Relaxed point defects in Ag2CdGeS4 (Pna21)

Each is one defect in a periodic cell, named by the atoms that it adds and removes. Nearby atoms may have rearranged, and its site needn't be the most stable one. Unless it was free, the lattice is the bulk crystal's, which may come from another functional.

Ga in place of one Ge atom (Ag16Cd8GaGe7S32, charge +1), relaxed in r2SCAN:
64
Lattice="0 8.0412 -6.6386 0 8.0412 6.6386 13.8207 0 0" pbc="T T T"
S 9.153 7.958 -5.937
S 2.594 7.034 -5.674
Ag 2.208 8.05 -3.37
Cd 9.085 8.127 -3.393
Ge 12.548 10.104 -3.385
Cd 2.232 3.974 -3.264
Ag 5.892 5.975 -3.29
Ag 12.72 6.087 -3.289
Ge 5.673 9.981 -3.314
S 0.852 9.997 -2.659
S 11.533 11.947 -2.659
S 4.677 3.819 -2.607
S 11.526 3.906 -2.633
S 4.645 8.128 -2.604
S 11.535 8.258 -2.64
S 4.645 11.849 -2.61
S 7.759 10.115 -2.546
S 1.206 6.016 -2.203
S 8.2 6.055 -2.234
Ag 0.691 9.374 -0.273
Ga 0.89 13.988 -0.251
Ag 0.709 2.504 -0.212
Ag 4.824 12.009 -0.153
Ag 4.795 4.071 -0.129
Cd 11.585 4.112 -0.087
Cd 4.742 7.927 -0.07
Ag 11.644 8.119 -0.134
Cd 11.542 12.185 -0.124
Cd 4.894 15.965 -0.069
Ag 7.897 2.086 0.009
Ge 1.248 5.966 0.022
Ge 8.172 6.1 -0.01
Ag 7.917 10.078 0.004
Ge 8.191 14.119 -0.012
S 2.342 4.14 0.705
S 9.163 4.216 0.688
S 12.949 6.101 0.719
S 2.305 7.802 0.742
S 9.21 7.95 0.695
S 9.155 12.23 0.689
S 6.097 5.994 0.816
S 6.129 13.969 0.805
S 12.811 14.151 0.803
S 2.622 12.932 0.924
S 12.477 1.986 1.028
S 12.588 10.177 1.04
S 5.577 1.992 1.098
S 5.609 9.998 1.104
Ag 9.095 4.018 3.181
Ag 12.675 6.072 3.237
Ag 2.269 8.05 3.246
Cd 9.096 8.134 3.238
Ag 9.101 12.057 3.185
Cd 2.23 3.951 3.25
Ge 5.68 9.983 3.33
Ge 12.568 10.125 3.263
Ag 5.884 5.959 3.368
S 11.561 8.254 3.947
S 0.869 10 4.017
S 4.65 8.134 4.067
S 7.766 10.109 4.096
S 1.19 6.008 4.233
S 8.207 6.06 4.401
Ag 11.521 8.014 6.419

Ga in place of one Ge atom (Ag32Cd16GaGe15S64, charge -1), relaxed in r2SCAN:
128
Lattice="0 -8.0412 -13.2771 0 8.0412 -13.2771 13.8207 -8.0412 0" pbc="T T T"
Ag 9.135 -4.007 -23.361
Ag 2.203 0.025 -23.354
Ge 12.571 -5.958 -23.253
Ag 5.837 -2.066 -23.23
S 11.538 -7.822 -22.546
S 7.75 -5.945 -22.479
S 4.629 -4.226 -22.54
S 0.832 1.965 -22.469
S 1.263 -2.023 -22.165
Ag 11.615 -8.033 -20.039
Ag 4.695 -4.043 -20.025
Cd 11.661 -3.876 -19.958
Cd 4.713 -0.065 -19.966
Ag 7.993 -5.959 -19.926
Ge 1.255 -2.051 -19.934
Ge 8.149 -1.945 -19.939
Ag 1.053 2.014 -19.903
S 9.19 -8.14 -19.209
S 2.264 -3.91 -19.212
S 9.187 -3.801 -19.24
S 6.057 -2.07 -19.158
S 2.259 -0.176 -19.231
S 12.989 -9.971 -19.144
S 5.683 -6.062 -18.844
S 12.53 -5.992 -18.842
Cd 9.093 -7.934 -16.659
Cd 2.174 -4.115 -16.663
Ag 9.125 -4.006 -16.745
Ag 2.19 0.035 -16.727
Cd 9.104 0.098 -16.67
Cd 2.175 3.938 -16.718
Ag 12.753 -9.981 -16.591
Ge 5.668 -6.079 -16.62
Ge 12.568 -5.968 -16.619
Ag 5.837 -2.067 -16.6
Ag 12.766 -1.955 -16.626
Ge 5.662 1.964 -16.616
S 11.536 -12.152 -15.889
S 4.638 -7.925 -15.893
S 11.539 -7.829 -15.901
S 4.627 -4.224 -15.906
S 11.536 -4.126 -15.889
S 4.628 0.115 -15.896
S 0.823 -6.082 -15.81
S 7.754 -5.945 -15.827
S 0.826 1.971 -15.82
S 8.154 -10.011 -15.536
S 1.267 -2.025 -15.542
S 8.169 -1.976 -15.535
Ag 11.617 -8.031 -13.399
Ag 4.699 -4.005 -13.397
Cd 11.642 -3.915 -13.352
Ag 11.616 0.011 -13.401
Ag 4.698 4.024 -13.398
Cd 11.646 -11.956 -13.345
Ge 8.155 -9.988 -13.308
Cd 4.73 -8.12 -13.348
Ag 1.064 -6.085 -13.253
Ag 7.979 -5.966 -13.278
Ge 1.247 -2.059 -13.312
Ge 8.154 -1.946 -13.307
Cd 4.719 -0.084 -13.348
Ag 1.059 1.962 -13.274
Ag 7.978 2.075 -13.276
Ge 1.249 5.981 -13.309
S 9.19 -11.844 -12.595
S 2.281 -8.243 -12.583
S 9.187 -8.145 -12.576
S 2.272 -3.903 -12.58
S 9.189 -3.802 -12.594
S 2.274 -0.196 -12.604
S 9.187 -0.104 -12.573
S 2.273 4.135 -12.565
S 6.072 -10.108 -12.511
S 12.986 -9.976 -12.514
S 6.072 -2.063 -12.509
S 12.986 -1.935 -12.505
S 12.549 -14.034 -12.208
S 5.652 -6.046 -12.213
S 12.549 -5.99 -12.211
S 5.653 1.988 -12.211
Ag 9.117 -4.006 -10.086
Ag 2.193 -0.013 -10.085
Cd 9.1 -7.94 -10.024
Ge 5.657 -6.07 -9.981
Ge 12.572 -5.966 -9.98
Cd 2.151 -4.058 -10.018
Cd 9.091 0.107 -10.023
Ge 5.659 1.954 -9.979
Cd 2.174 3.932 -10.014
Ag 12.79 -9.99 -9.933
Ag 5.822 -2.063 -9.942
Ag 12.753 -1.935 -9.949
S 11.544 -7.825 -9.268
S 4.617 -4.223 -9.27
S 11.543 -4.116 -9.252
S 11.542 -12.164 -9.236
S 4.635 -7.921 -9.246
S 7.748 -5.954 -9.199
S 4.627 0.118 -9.245
S 0.832 1.948 -9.183
S 8.168 -10.014 -8.894
S 1.269 -2.024 -8.922
S 8.165 -1.968 -8.895
Ag 11.639 -8.057 -6.763
Ag 4.663 -4.005 -6.753
Cd 11.646 -3.917 -6.698
Ga 1.243 -2.056 -6.658
Ge 8.147 -1.936 -6.664
Cd 4.666 -0.077 -6.678
Ag 7.988 -5.951 -6.642
Ag 1.081 1.922 -6.615
S 9.19 -3.791 -5.951
S 12.948 -9.976 -5.851
S 9.181 -8.14 -5.937
S 2.282 -3.937 -5.924
S 6.062 -2.059 -5.889
S 2.288 -0.168 -5.926
S 5.668 -6.041 -5.565
S 12.552 -5.996 -5.563
Ag 2.191 0.008 -3.454
Ag 9.105 -4.012 -3.447
Ge 12.566 -5.962 -3.337
Ag 5.82 -2.078 -3.342
S 11.542 -7.822 -2.622
S 4.622 -4.23 -2.619
S 7.751 -5.964 -2.547
S 1.262 -2.039 -2.253

Ga in place of one Ge atom (Ag32Cd16GaGe15S64, atomic moments summing to 0.8 μB), relaxed in r2SCAN:
128
Lattice="0 -8.0412 -13.2771 0 8.0412 -13.2771 13.8207 -8.0412 0" pbc="T T T"
Ag 2.207 0.001 -23.353
Ge 12.577 -5.973 -23.257
Ag 9.129 -4.017 -23.35
Ag 5.846 -2.074 -23.229
S 11.547 -7.837 -22.546
S 7.749 -5.962 -22.473
S 4.632 -4.23 -22.539
S 0.84 1.947 -22.476
S 1.258 -2.036 -22.165
Ag 11.598 -8.037 -20.038
Ag 4.688 -4.027 -20.025
Cd 11.641 -3.891 -19.957
Cd 4.699 -0.077 -19.973
Ag 7.971 -5.96 -19.92
Ge 1.243 -2.054 -19.938
Ge 8.145 -1.948 -19.938
Ag 1.046 2.004 -19.921
S 12.975 -9.979 -19.154
S 9.176 -8.14 -19.214
S 2.261 -3.903 -19.212
S 9.168 -3.807 -19.225
S 6.055 -2.065 -19.155
S 2.249 -0.185 -19.236
S 5.673 -6.053 -18.843
S 12.545 -6.009 -18.847
Cd 9.094 -7.948 -16.66
Cd 2.175 -4.131 -16.664
Ag 9.123 -4.019 -16.718
Ag 2.204 -0.001 -16.729
Cd 9.112 0.094 -16.655
Cd 2.183 3.922 -16.702
Ag 12.761 -9.999 -16.601
Ge 5.669 -6.085 -16.618
Ge 12.575 -5.985 -16.618
Ag 5.846 -2.08 -16.601
Ag 12.766 -1.977 -16.63
Ge 5.665 1.957 -16.611
S 11.547 -12.17 -15.898
S 4.655 -7.939 -15.884
S 11.541 -7.847 -15.911
S 4.628 -4.232 -15.902
S 11.543 -4.143 -15.877
S 4.636 0.105 -15.897
S 0.836 -6.111 -15.829
S 7.754 -5.964 -15.821
S 0.834 1.941 -15.82
S 8.172 -10.027 -15.527
S 1.262 -2.044 -15.541
S 8.168 -1.98 -15.527
Cd 11.639 -11.975 -13.351
Ag 11.608 -8.041 -13.404
Ag 4.695 -4.02 -13.393
Ag 11.611 -0.004 -13.401
Ag 4.692 4.02 -13.387
Ge 8.157 -9.996 -13.298
Cd 4.723 -8.13 -13.333
Ag 1.054 -6.104 -13.281
Ag 7.971 -5.969 -13.268
Cd 11.638 -3.933 -13.332
Ge 1.247 -2.075 -13.311
Ge 8.157 -1.955 -13.299
Cd 4.72 -0.092 -13.346
Ag 1.056 1.943 -13.273
Ag 7.976 2.073 -13.278
Ge 1.242 5.97 -13.305
S 9.19 -11.852 -12.583
S 2.274 -8.255 -12.582
S 9.183 -8.148 -12.57
S 2.266 -3.927 -12.586
S 9.186 -3.811 -12.578
S 2.273 -0.211 -12.599
S 9.185 -0.106 -12.573
S 2.265 4.124 -12.566
S 6.073 -10.117 -12.505
S 12.978 -9.989 -12.528
S 6.073 -2.074 -12.506
S 12.98 -1.948 -12.503
S 12.553 -14.049 -12.209
S 5.651 -6.055 -12.202
S 12.556 -6.009 -12.203
S 5.655 1.983 -12.212
Ag 9.132 -4.018 -10.068
Ag 2.223 -0.035 -10.077
Ag 12.769 -10.011 -9.96
Cd 9.113 -7.944 -10.017
Ge 5.659 -6.08 -9.974
Ge 12.581 -5.981 -9.975
Cd 2.166 -4.065 -10.018
Ag 12.759 -1.954 -9.952
Cd 9.101 0.097 -10.022
Ge 5.659 1.952 -9.983
Cd 2.177 3.925 -10.015
Ag 5.844 -2.081 -9.948
S 4.639 -7.934 -9.251
S 11.556 -7.839 -9.257
S 4.631 -4.229 -9.252
S 4.645 0.103 -9.253
S 11.545 -12.173 -9.248
S 7.752 -5.965 -9.192
S 11.553 -4.13 -9.248
S 0.844 1.939 -9.195
S 8.17 -10.015 -8.891
S 1.238 -2.026 -8.931
S 8.172 -1.979 -8.892
Ag 11.594 -8.045 -6.742
Ag 4.655 -4.014 -6.727
Cd 11.636 -3.926 -6.699
Ga 1.237 -2.042 -6.662
Ge 8.144 -1.946 -6.664
Cd 4.665 -0.076 -6.681
Ag 7.962 -5.948 -6.639
Ag 1.077 1.952 -6.636
S 12.93 -9.973 -5.864
S 9.16 -8.128 -5.935
S 2.265 -3.937 -5.925
S 9.185 -3.8 -5.949
S 6.06 -2.065 -5.885
S 2.277 -0.154 -5.934
S 5.662 -6.055 -5.564
S 12.563 -5.996 -5.572
Ag 9.126 -4.02 -3.443
Ag 2.234 -0.029 -3.448
Ge 12.576 -5.98 -3.344
Ag 5.856 -2.086 -3.33
S 11.552 -7.837 -2.625
S 7.755 -5.967 -2.553
S 4.635 -4.231 -2.613
S 1.247 -2.046 -2.25
